Relaxed structures from a DFT study of the reaction O-Si(nPr)(OMe)2* + H2O → O-Si(OH)(OMe)2* + C3H8 (co-reactant's ligand exchange; following O-H* + Si(nPr)(OMe)3 → O-Si(nPr)(OMe)2* + MeOH; the grafted Si is bonded to one O of the surface) on α-cristobalite SiO2(101) with 4.9 single silanols per nm²

They can include metastable forms and reference structures, such as a clean host or a free molecule. Learned potentials proposed many of the starting structures, and made any amorphous part.

A slab (C2H22O67Si33), relaxed in r2SCAN+rVV10 with the first 40 atoms held:
124
Lattice="12.8567 0 0 -2.0524 12.6918 0 0 0 27.5" pbc="T T F"
H 7.08 2.814 6
H 3.353 5.987 6
H -0.375 9.16 6
H 8.755 12.333 6
H 1.73 0.184 6.474
H 10.859 3.357 6.474
H 7.132 6.53 6.474
H 3.405 9.703 6.474
O 5.86 1.102 7.332
O 2.133 4.275 7.332
O 11.262 7.448 7.332
O 7.535 10.621 7.332
Si 6.589 2.542 7.355
Si 2.862 5.715 7.355
Si -0.866 8.888 7.355
Si 8.264 12.061 7.355
Si 2.254 0.294 7.843
O 9.266 0.518 7.774
Si 11.383 3.467 7.843
O 5.539 3.691 7.774
Si 7.656 6.64 7.843
O 1.812 6.864 7.774
Si 3.929 9.813 7.843
O 10.942 10.037 7.774
O 0 2.816 7.898
O 9.129 5.989 7.898
O 5.402 9.162 7.898
O 1.675 12.335 7.898
Si 5.232 0.017 8.345
O 2.383 1.84 8.29
Si 1.505 3.19 8.345
O 11.512 5.013 8.29
Si 10.634 6.363 8.345
O 7.785 8.186 8.29
Si 6.907 9.536 8.345
O 4.058 11.358 8.29
O 7.806 2.577 8.414
O 4.078 5.75 8.414
O 0.351 8.923 8.414
O 9.48 12.096 8.414
Si 10.773 11.237 8.846
Si 9.11 1.72 8.851
O 10.408 2.679 8.862
Si 5.378 4.892 8.854
O 6.679 5.849 8.863
Si 1.651 8.065 8.852
O 2.952 9.022 8.866
O -0.773 12.184 8.868
O 5.247 0.633 9.839
O 1.539 3.831 9.823
O 10.681 7.013 9.818
O 6.904 10.179 9.829
O 5.197 4.308 10.349
O 10.499 10.657 10.326
O 8.959 1.144 10.351
O 1.466 7.487 10.351
O 0.171 2.106 11.244
O 9.237 5.322 11.199
Si 4.625 0.389 11.307
Si 0.905 3.55 11.273
Si 10.018 6.738 11.256
O 5.515 8.499 11.277
Si 6.292 9.92 11.298
O 1.79 11.661 11.301
O -0.144 4.727 11.627
O 8.992 7.928 11.608
O 3.611 1.589 11.673
O 5.276 11.106 11.711
Si 11.064 10.806 11.831
Si 9.466 1.366 11.875
Si 5.702 4.508 11.876
Si 1.954 7.666 11.884
O -0.324 10.143 11.89
O 10.933 0.744 12.129
O 7.181 3.897 12.094
O 3.431 7.065 12.111
O 9.584 2.932 12.249
Si 8.721 4.291 12.345
O 5.817 6.072 12.253
O 2.049 9.225 12.304
Si 1.165 10.576 12.325
O -1.624 12.356 12.254
O 5.806 0.401 12.412
Si 12.492 1.068 12.376
O 2.073 3.6 12.387
O 11.18 6.741 12.382
Si 4.976 7.442 12.387
O 7.488 9.939 12.384
O 8.409 0.609 12.825
Si 3.386 2.743 12.795
O 4.674 3.723 12.844
Si -0.365 5.872 12.752
O 0.916 6.858 12.83
Si 8.78 9.048 12.759
O 10.073 10.021 12.842
Si 5.105 12.286 12.808
O -0.112 1.724 13.846
O 8.926 4.999 13.802
O 1.139 11.208 13.804
O 5.138 8.082 13.871
H 0.811 1.737 14.143
O 3.014 2.113 14.238
H 9.821 4.94 14.165
O -0.722 5.186 14.185
H 6.041 8.2 14.194
O 8.434 8.329 14.176
H 8.719 7.414 14.286
O 4.966 11.756 14.332
H -0.307 4.342 14.391
H 4.483 10.947 14.568
H 3.634 1.491 14.672
H 2.355 8.378 14.906
H 5.499 0.13 15.147
H -1.133 11.438 15.207
Si 1.776 11.381 15.285
O 4.557 0.15 15.382
O 2.93 10.27 15.561
C 2.64 8.89 15.826
H 3.545 8.433 16.216
C -0.744 11.72 16.188
H 1.265 0.115 16.295
O 0.593 11.256 16.366
H 1.835 8.81 16.559
H -1.361 11.264 16.96

A slab (C2H22O67Si33), relaxed in r2SCAN+rVV10 with the first 40 atoms held:
124
Lattice="12.8567 0 0 -2.0524 12.6918 0 0 0 27.5" pbc="T T F"
H 7.08 2.814 6
H 3.353 5.987 6
H -0.375 9.16 6
H 8.755 12.333 6
H 1.73 0.184 6.474
H 10.859 3.357 6.474
H 7.132 6.53 6.474
H 3.405 9.703 6.474
O 5.86 1.102 7.332
O 2.133 4.275 7.332
O 11.262 7.448 7.332
O 7.535 10.621 7.332
Si 6.589 2.542 7.355
Si 2.862 5.715 7.355
Si -0.866 8.888 7.355
Si 8.264 12.061 7.355
Si 2.254 0.295 7.843
O 9.267 0.518 7.773
Si 11.383 3.467 7.843
O 5.539 3.691 7.773
Si 7.656 6.64 7.843
O 1.812 6.864 7.773
Si 3.929 9.813 7.843
O 10.941 10.037 7.773
O 0 2.816 7.898
O 9.129 5.989 7.898
O 5.402 9.162 7.898
O 1.675 12.335 7.898
Si 5.232 0.017 8.345
O 2.383 1.84 8.29
Si 1.505 3.19 8.345
O 11.512 5.013 8.29
Si 10.634 6.363 8.345
O 7.785 8.186 8.29
Si 6.907 9.536 8.345
O 4.058 11.358 8.29
O 7.806 2.577 8.414
O 4.078 5.75 8.414
O 0.351 8.923 8.414
O 9.481 12.096 8.414
Si 10.772 11.237 8.846
Si 9.11 1.721 8.85
O 10.408 2.68 8.861
Si 5.378 4.891 8.853
O 6.679 5.847 8.863
Si 1.65 8.065 8.854
O 2.952 9.021 8.865
O -0.773 12.183 8.867
O 1.536 3.844 9.814
O 10.683 7.014 9.817
O 6.916 10.173 9.828
O 5.246 0.614 9.85
O 5.193 4.299 10.345
O 10.493 10.663 10.328
O 8.961 1.153 10.353
O 1.464 7.498 10.358
O 0.178 2.11 11.232
O 9.222 5.334 11.193
Si 4.631 0.381 11.325
Si 0.9 3.56 11.262
Si 10.011 6.746 11.251
O 5.483 8.527 11.277
Si 6.279 9.939 11.291
O 1.768 11.665 11.328
O -0.161 4.727 11.615
O 8.988 7.941 11.596
O 3.624 1.596 11.679
O 5.288 11.153 11.662
Si 11.045 10.817 11.836
Si 9.458 1.379 11.879
Si 5.693 4.517 11.871
Si 1.941 7.668 11.896
O -0.347 10.145 11.903
O 10.93 0.766 12.135
O 7.17 3.908 12.1
O 3.419 7.074 12.129
O 9.578 2.949 12.247
O 5.809 6.086 12.22
Si 8.711 4.304 12.341
O 2.022 9.225 12.337
Si 1.14 10.577 12.34
O -1.636 12.366 12.26
O 5.791 0.372 12.449
Si 12.49 1.085 12.373
O 2.075 3.624 12.364
O 11.167 6.742 12.383
Si 4.967 7.454 12.381
O 7.465 9.933 12.39
Si -0.38 5.866 12.747
O 8.4 0.631 12.828
Si 3.379 2.759 12.784
O 4.664 3.741 12.849
O 0.901 6.851 12.834
Si 8.765 9.051 12.754
O 10.048 10.037 12.845
Si 5.114 12.28 12.824
O -0.103 1.761 13.833
O 8.916 5.02 13.797
O 1.09 11.209 13.828
O 5.147 8.066 13.873
H 0.826 1.801 14.111
O 2.967 2.137 14.221
H 9.815 4.971 14.152
O -0.733 5.162 14.173
H 8.676 7.379 14.234
H 6.048 8.265 14.158
O 8.441 8.312 14.167
H -0.37 4.284 14.331
O 5.088 11.662 14.306
H 3.503 1.42 14.623
H 4.408 11.039 14.612
H 2.516 8.378 15.028
Si 1.705 11.309 15.312
O 4.297 0.152 15.436
O 2.986 10.341 15.549
C 2.868 8.948 15.889
H 3.857 8.592 16.16
H -0.331 11.085 16.241
H 5.244 1.688 16.394
O 0.595 10.925 16.429
H 6.102 0.132 16.458
C 5.126 0.613 16.514
H 2.177 8.828 16.723
H 4.654 0.405 17.476
